Relaxed crystal structures

SbAs3Se6 (P21/m), relaxed in HSE06+D3:
{"group": "P2_1/m", "cell": {"a": 11.469, "b": 3.761, "c": 11.614, "beta": 109.24}, "sites": [["Sb", "2e", 0.1748, 0.25, 0.4957], ["As", "2e", 0.3614, 0.25, 0.9448], ["As", "2e", 0.5961, 0.25, 0.634], ["As", "2e", 0.9226, 0.25, 0.1567], ["Se", "2e", 0.1392, 0.25, 0.9922], ["Se", "2e", 0.2433, 0.25, 0.2965], ["Se", "2e", 0.5574, 0.25, 0.8907], ["Se", "2e", 0.5994, 0.25, 0.429], ["Se", "2e", 0.746, 0.25, 0.2256], ["Se", "2e", 0.981, 0.25, 0.6267]]}

As2S3 (P21/c), relaxed in HSE06+D3:
{"group": "P2_1/n", "cell": {"a": 11.386, "b": 9.327, "c": 4.102, "beta": 90.46}, "sites": [["As", "4e", 0.2639, 0.1914, 0.87], ["As", "4e", 0.4884, 0.3226, 0.3681], ["S", "4e", 0.3998, 0.1181, 0.51], ["S", "4e", 0.3483, 0.4024, 0.0122], ["S", "4e", 0.1219, 0.2965, 0.5554]]}

As2OS2 (P21/c), relaxed in HSE06+D3:
{"group": "P2_1/n", "cell": {"a": 9.34, "b": 10.138, "c": 4.911, "beta": 88.54}, "sites": [["As", "4e", 0.2921, 0.1465, 0.7593], ["As", "4e", 0.4609, 0.3482, 0.2618], ["S", "4e", 0.4331, 0.1361, 0.3846], ["S", "4e", 0.3248, 0.3587, -0.1058], ["O", "4e", 0.1293, 0.1826, 0.5831]]}

AsPS3 (P21/c), relaxed in HSE06+D3:
{"group": "P2_1/n", "cell": {"a": 11.057, "b": 9.336, "c": 4.16, "beta": 89.57}, "sites": [["As", "4e", 0.2573, 0.1855, 0.8846], ["P", "4e", 0.4786, 0.3132, 0.3639], ["S", "4e", 0.3982, 0.1196, 0.5178], ["S", "4e", 0.3461, 0.3924, 0.0449], ["S", "4e", 0.1137, 0.2925, 0.5787]]}

PbAsO2I (Cc), relaxed in HSE06+D3:
{"group": "Cc", "cell": {"a": 5.626, "b": 13.933, "c": 5.385, "beta": 94.59}, "sites": [["Pb", "4a", 0.03, 0.394, 0.33], ["As", "4a", 0.0243, 0.073, 0.2593], ["O", "4a", 0.158, 0.0071, 0.0087], ["O", "4a", 0.7328, 0.0337, 0.198], ["I", "4a", -0.012, 0.7633, 0.2869]]}

Sb3AsO6 (P-1), relaxed in HSE06+D3:
{"group": "P-1", "cell": {"a": 4.757, "b": 12.417, "c": 5.349, "alpha": 87.1, "beta": 89.41, "gamma": 88.1}, "sites": [["As", "2i", 0.0968, 0.1336, 0.1541], ["Sb", "2i", 0.4802, 0.3731, 0.1919], ["Sb", "2i", 0.045, 0.3744, 0.6871], ["Sb", "2i", 0.4994, 0.1271, 0.6688], ["O", "2i", 0.2763, 0.2498, 0.0379], ["O", "2i", 0.2978, 0.2612, 0.5335], ["O", "2i", 0.1855, 0.068, 0.8749], ["O", "2i", 0.3478, 0.4432, 0.8626], ["O", "2i", 0.1582, 0.4465, 0.3577], ["O", "2i", 0.3635, 0.0673, 0.3494]]}

Bi3AsO6 (P-1), relaxed in HSE06+D3:
{"group": "P-1", "cell": {"a": 4.698, "b": 13.15, "c": 5.518, "alpha": 85.71, "beta": 87.53, "gamma": 80.47}, "sites": [["As", "2i", 0.147, 0.1648, 0.1624], ["Bi", "2i", 0.5422, 0.3761, 0.1945], ["Bi", "2i", 0.0834, 0.3782, 0.6965], ["Bi", "2i", 0.5553, 0.1163, 0.6835], ["O", "2i", 0.3797, 0.2474, 0.0292], ["O", "2i", 0.404, 0.2672, 0.5275], ["O", "2i", 0.1712, 0.0967, 0.8952], ["O", "2i", 0.4085, 0.4429, 0.8345], ["O", "2i", 0.1351, 0.4417, 0.3318], ["O", "2i", 0.383, 0.0757, 0.3483]]}

AsP3S6 (P-1), relaxed in HSE06+D3:
{"group": "P-1", "cell": {"a": 10.881, "b": 9.333, "c": 4.188, "alpha": 89.09, "beta": 90.08, "gamma": 90.58}, "sites": [["As", "2i", 0.2614, 0.1892, 0.8992], ["P", "2i", 0.4859, 0.3177, 0.379], ["P", "2i", 0.7648, 0.3047, 0.3671], ["P", "2i", 0.9791, 0.1864, 0.8635], ["S", "2i", 0.4033, 0.1235, 0.5394], ["S", "2i", 0.3518, 0.3961, 0.0561], ["S", "2i", 0.1161, 0.2962, 0.5879], ["S", "2i", 0.8967, 0.3755, 0.0306], ["S", "2i", 0.8443, 0.1103, 0.5401], ["S", "2i", 0.6209, 0.2108, 0.0959]]}

AsP3S6 (Pc), relaxed in HSE06+D3:
{"group": "Pn", "cell": {"a": 10.87, "b": 9.347, "c": 4.189, "beta": 90.05}, "sites": [["As", "2a", 0.2573, 0.9352, 0.8846], ["P", "2a", 0.4776, 0.0653, 0.3634], ["P", "2a", 0.7312, 0.5512, 0.1148], ["P", "2a", 0.513, 0.4342, 0.6179], ["S", "2a", 0.3996, 0.8709, 0.5205], ["S", "2a", 0.3425, 0.1437, 0.0467], ["S", "2a", 0.1122, 0.0401, 0.5761], ["S", "2a", 0.5992, 0.6228, 0.4473], ["S", "2a", 0.6473, 0.3586, 0.9468], ["S", "2a", 0.875, 0.4557, 0.3897]]}

AsP3S6 (P21/m), relaxed in HSE06+D3:
{"group": "P2_1/m", "cell": {"a": 6.854, "b": 9.641, "c": 8.414, "beta": 119.34}, "sites": [["As", "2e", 0.679, 0.25, 0.8816], ["P", "2e", 0.2653, 0.25, 0.0291], ["P", "4f", 0.9093, 0.1299, 0.6212], ["S", "2e", 0.5671, 0.25, 0.2333], ["S", "2e", 1.0394, 0.25, 0.1222], ["S", "4f", 0.218, 0.0831, 0.8545], ["S", "4f", 0.6709, 0.0804, 0.6981]]}

AsP3S6 (P21/m), relaxed in HSE06+D3:
{"group": "P2_1/m", "cell": {"a": 6.5, "b": 10.362, "c": 6.605, "beta": 91.47}, "sites": [["As", "2e", 0.0867, 0.25, 0.2904], ["P", "2e", 0.968, 0.25, 0.7792], ["P", "4f", 0.2262, 0.1094, 0.7405], ["S", "2e", 0.4362, 0.25, 0.8525], ["S", "2e", 0.8194, 0.25, 0.5052], ["S", "4f", 0.2445, 0.5485, 0.8967], ["S", "4f", 0.2601, 0.0812, 0.4323]]}
